Relaxed structures: Im-3m Na(110) on P63mc AlN(10-10)

10 cells of Na(110) on 8 of AlN(10-10), with [1-12] along [1-21-6]; the film is strained by +1.9% and −2.1% in the plane and +0.5% along its normal. The learned potential PET-MAD placed the film on the substrate, for up to three pairs of terminations. DFT then relaxed up to 6 Å on each side of the interface, with the rest of the substrate held and the rest of the film rigid, and the same atoms of each slab alone.

The interface (Al112N112Na40), relaxed in r2SCAN+rVV10:
264
Lattice="3.1016 9.9436 0 -12.4063 0 0 0 0 43.2" pbc="T T F"
N -9.306 3.088 7.519
N -6.205 3.088 7.519
N -3.103 3.088 7.519
N -0.002 3.088 7.519
N -9.306 8.06 7.519
N -6.205 8.06 7.519
N -3.103 8.06 7.519
N -0.002 8.06 7.519
Al -9.308 4.838 7.715
Al -6.206 4.838 7.715
Al -3.104 4.838 7.715
Al -0.003 4.838 7.715
Al -9.308 9.81 7.715
Al -6.206 9.81 7.715
Al -3.104 9.81 7.715
Al -0.003 9.81 7.715
N -10.858 0.605 8.348
N -7.757 0.605 8.348
N -4.655 0.605 8.348
N -1.553 0.605 8.348
Al -10.856 2.504 8.285
Al -7.755 2.504 8.285
Al -4.653 2.504 8.285
Al -1.552 2.504 8.285
N -7.757 5.576 8.348
N -4.655 5.576 8.348
N -1.553 5.576 8.348
N 1.548 5.576 8.348
Al -7.755 7.476 8.285
Al -4.653 7.476 8.285
Al -1.552 7.476 8.285
Al 1.55 7.476 8.285
N -10.857 3.065 10.158
N -7.755 3.065 10.158
N -4.654 3.065 10.158
N -1.552 3.065 10.158
Al -10.857 4.949 10.194
Al -7.755 4.949 10.194
Al -4.654 4.949 10.194
Al -1.552 4.949 10.194
N -7.755 8.037 10.158
N -4.654 8.037 10.158
N -1.552 8.037 10.158
N 1.55 8.037 10.158
Al -7.755 9.921 10.194
Al -4.654 9.921 10.194
Al -1.552 9.921 10.194
Al 1.55 9.921 10.194
N -9.306 0.586 11.044
N -6.205 0.586 11.044
N -3.103 0.586 11.044
N -0.002 0.586 11.044
Al -9.306 2.49 11.04
Al -6.204 2.49 11.04
Al -3.103 2.49 11.04
Al -0.001 2.49 11.04
N -9.306 5.558 11.044
N -6.205 5.558 11.044
N -3.103 5.558 11.044
N -0.002 5.558 11.044
Al -9.306 7.461 11.04
Al -6.204 7.461 11.04
Al -3.103 7.461 11.04
Al -0.001 7.461 11.04
N -9.305 3.066 12.839
N -6.203 3.066 12.839
N -3.102 3.066 12.839
N 0 3.066 12.839
Al -9.305 4.963 12.839
Al -6.203 4.963 12.839
Al -3.102 4.963 12.839
Al 0 4.963 12.839
N -9.305 8.038 12.839
N -6.203 8.038 12.839
N -3.102 8.038 12.839
N 0 8.038 12.839
Al -9.305 9.935 12.839
Al -6.203 9.935 12.839
Al -3.102 9.935 12.839
Al 0 9.935 12.839
N -10.856 0.58 13.734
N -7.754 0.58 13.734
N -4.652 0.58 13.734
N -1.551 0.58 13.734
Al -10.855 2.478 13.734
Al -7.754 2.478 13.734
Al -4.652 2.478 13.734
Al -1.551 2.478 13.734
N -7.754 5.552 13.734
N -4.652 5.552 13.734
N -1.551 5.552 13.734
N 1.551 5.552 13.734
Al -7.754 7.449 13.734
Al -4.652 7.449 13.734
Al -1.551 7.449 13.734
Al 1.551 7.449 13.734
N -10.856 3.066 15.525
N -7.754 3.066 15.525
N -4.652 3.066 15.525
N -1.551 3.066 15.525
Al -10.856 4.963 15.525
Al -7.754 4.963 15.525
Al -4.652 4.963 15.525
Al -1.551 4.963 15.525
N -7.754 8.038 15.525
N -4.652 8.038 15.525
N -1.551 8.038 15.525
N 1.551 8.038 15.525
Al -7.754 9.935 15.525
Al -4.652 9.935 15.525
Al -1.551 9.935 15.525
Al 1.551 9.935 15.525
N -9.305 0.58 16.42
N -6.203 0.58 16.42
N -3.102 0.58 16.42
N 0 0.58 16.42
Al -9.305 2.478 16.42
Al -6.203 2.478 16.42
Al -3.102 2.478 16.42
Al 0 2.478 16.42
N -9.305 5.552 16.42
N -6.203 5.552 16.42
N -3.102 5.552 16.42
N 0 5.552 16.42
Al -9.305 7.449 16.42
Al -6.203 7.449 16.42
Al -3.102 7.449 16.42
Al 0 7.449 16.42
N -9.305 3.066 18.211
N -6.203 3.066 18.211
N -3.102 3.066 18.211
N 0 3.066 18.211
Al -9.305 4.963 18.211
Al -6.203 4.963 18.211
Al -3.102 4.963 18.211
Al 0 4.963 18.211
N -9.305 8.038 18.211
N -6.203 8.038 18.211
N -3.102 8.038 18.211
N 0 8.038 18.211
Al -9.305 9.935 18.211
Al -6.203 9.935 18.211
Al -3.102 9.935 18.211
Al 0 9.935 18.211
N -10.856 0.58 19.106
N -7.754 0.58 19.106
N -4.652 0.58 19.106
N -1.551 0.58 19.106
Al -10.855 2.478 19.106
Al -7.754 2.478 19.106
Al -4.652 2.478 19.106
Al -1.551 2.478 19.106
N -7.754 5.552 19.106
N -4.652 5.552 19.106
N -1.551 5.552 19.106
N 1.551 5.552 19.106
Al -7.754 7.449 19.106
Al -4.652 7.449 19.106
Al -1.551 7.449 19.106
Al 1.551 7.449 19.106
N -10.857 3.071 20.895
N -7.756 3.068 20.899
N -4.656 3.067 20.904
N -1.547 3.068 20.901
Al -7.755 4.969 20.904
Al -4.654 4.97 20.901
Al -1.548 4.969 20.901
Al 1.551 4.97 20.904
N -7.749 8.041 20.904
N -4.651 8.041 20.9
N -1.551 8.041 20.897
N 1.547 8.039 20.904
Al -7.752 9.941 20.903
Al -4.648 9.94 20.906
Al -1.556 9.94 20.907
Al 1.549 9.939 20.902
N -9.302 0.583 21.787
N -6.204 0.576 21.807
N -3.103 0.582 21.791
N -0.002 0.584 21.784
Al -9.31 2.475 21.778
Al -6.211 2.466 21.784
Al -3.1 2.471 21.772
Al 0.008 2.474 21.784
N -9.306 5.553 21.794
N -6.204 5.557 21.788
N -3.099 5.558 21.778
N 0 5.553 21.796
Al -9.302 7.441 21.775
Al -6.195 7.448 21.792
Al -0.01 7.445 21.785
Al -3.1 7.451 21.785
Al -9.296 0.028 23.609
Al -3.114 0.021 23.614
Al 0.004 0.017 23.601
N -9.323 3.089 23.58
N -6.221 3.09 23.595
N -3.09 3.088 23.586
N 0.014 3.076 23.603
Al -9.309 4.988 23.624
Al -6.21 4.991 23.608
Al -3.093 4.995 23.588
Al 0.004 4.982 23.619
N -3.095 8.044 23.594
N -9.306 8.061 23.584
N -6.176 8.059 23.615
N -0.021 8.061 23.603
Al -6.205 0.006 23.651
Al -10.845 2.405 24.45
Al -7.786 2.432 24.391
Al -4.652 2.438 24.366
Al -1.541 2.401 24.371
Al -7.747 7.403 24.394
Al -4.622 7.36 24.439
Al -1.563 7.375 24.45
Al 1.54 7.4 24.35
N -10.854 0.568 24.474
N -7.757 0.608 24.5
N -4.653 0.622 24.488
N -1.552 0.582 24.482
N -4.647 5.527 24.47
N -1.55 5.537 24.487
N -7.756 5.578 24.478
N 1.549 5.589 24.491
Na 0.04 0.235 26.449
Na -3.137 4.769 26.391
Na -6.073 9.523 26.414
Na -3.15 0.305 26.454
Na 0.012 5.197 26.497
Na -6.202 5.292 26.474
Na -9.293 5.654 26.47
Na -6.266 0.923 26.568
Na -9.719 2.61 27.547
Na -2.781 7.761 27.538
Na -8.11 7.69 29.134
Na -3.529 2.666 29.248
Na 0.823 8.297 29.262
Na -6.945 3.498 29.575
Na -0.128 1.667 29.674
Na -4.888 6.499 29.826
Na -1.408 5.473 29.903
Na -8.947 0.402 29.956
Na -10.314 4.79 29.986
Na -2.365 9.757 30.058
Na -2.888 0.605 32.73
Na -6.3 1.599 32.73
Na -9.711 2.594 32.73
Na -0.717 3.588 32.73
Na -4.129 4.582 32.73
Na -7.54 5.577 32.73
Na 1.454 6.571 32.73
Na -1.958 7.565 32.73
Na -5.369 8.56 32.73
Na -8.781 9.554 32.73
Na -9.091 0.609 35.7
Na -0.096 1.603 35.7
Na -3.508 2.598 35.7
Na -6.92 3.592 35.7
Na -10.332 4.586 35.7
Na -1.337 5.581 35.7
Na -4.749 6.575 35.7
Na -8.16 7.569 35.7
Na 0.834 8.564 35.7
Na -2.578 9.558 35.7

The strained slab of Im-3m Na(110) alone (Na40), relaxed in r2SCAN+rVV10:
40
Lattice="3.1016 9.9436 0 -12.4063 0 0 0 0 22.4" pbc="T T F"
Na -2.921 0.594 6.786
Na -6.342 1.575 6.789
Na -9.743 2.56 6.799
Na -0.731 3.566 6.796
Na -4.153 4.557 6.788
Na -7.572 5.549 6.799
Na 1.43 6.549 6.791
Na -1.969 7.55 6.785
Na -5.401 8.528 6.777
Na -8.815 9.536 6.844
Na -9.11 0.564 9.705
Na -0.115 1.591 9.721
Na -3.524 2.568 9.7
Na -6.938 3.553 9.705
Na -10.354 4.563 9.7
Na -1.367 5.553 9.7
Na -4.77 6.553 9.694
Na -8.179 7.534 9.714
Na 0.81 8.538 9.699
Na -2.593 9.525 9.698
Na -2.911 0.578 12.652
Na -6.323 1.572 12.652
Na -9.734 2.567 12.652
Na -0.74 3.561 12.652
Na -4.152 4.555 12.652
Na -7.563 5.55 12.652
Na 1.431 6.544 12.652
Na -1.98 7.538 12.652
Na -5.392 8.533 12.652
Na -8.804 9.527 12.652
Na -9.114 0.582 15.623
Na -0.119 1.576 15.623
Na -3.531 2.571 15.623
Na -6.943 3.565 15.623
Na -10.354 4.559 15.623
Na -1.36 5.554 15.623
Na -4.772 6.548 15.623
Na -8.183 7.542 15.623
Na 0.811 8.537 15.623
Na -2.601 9.531 15.623
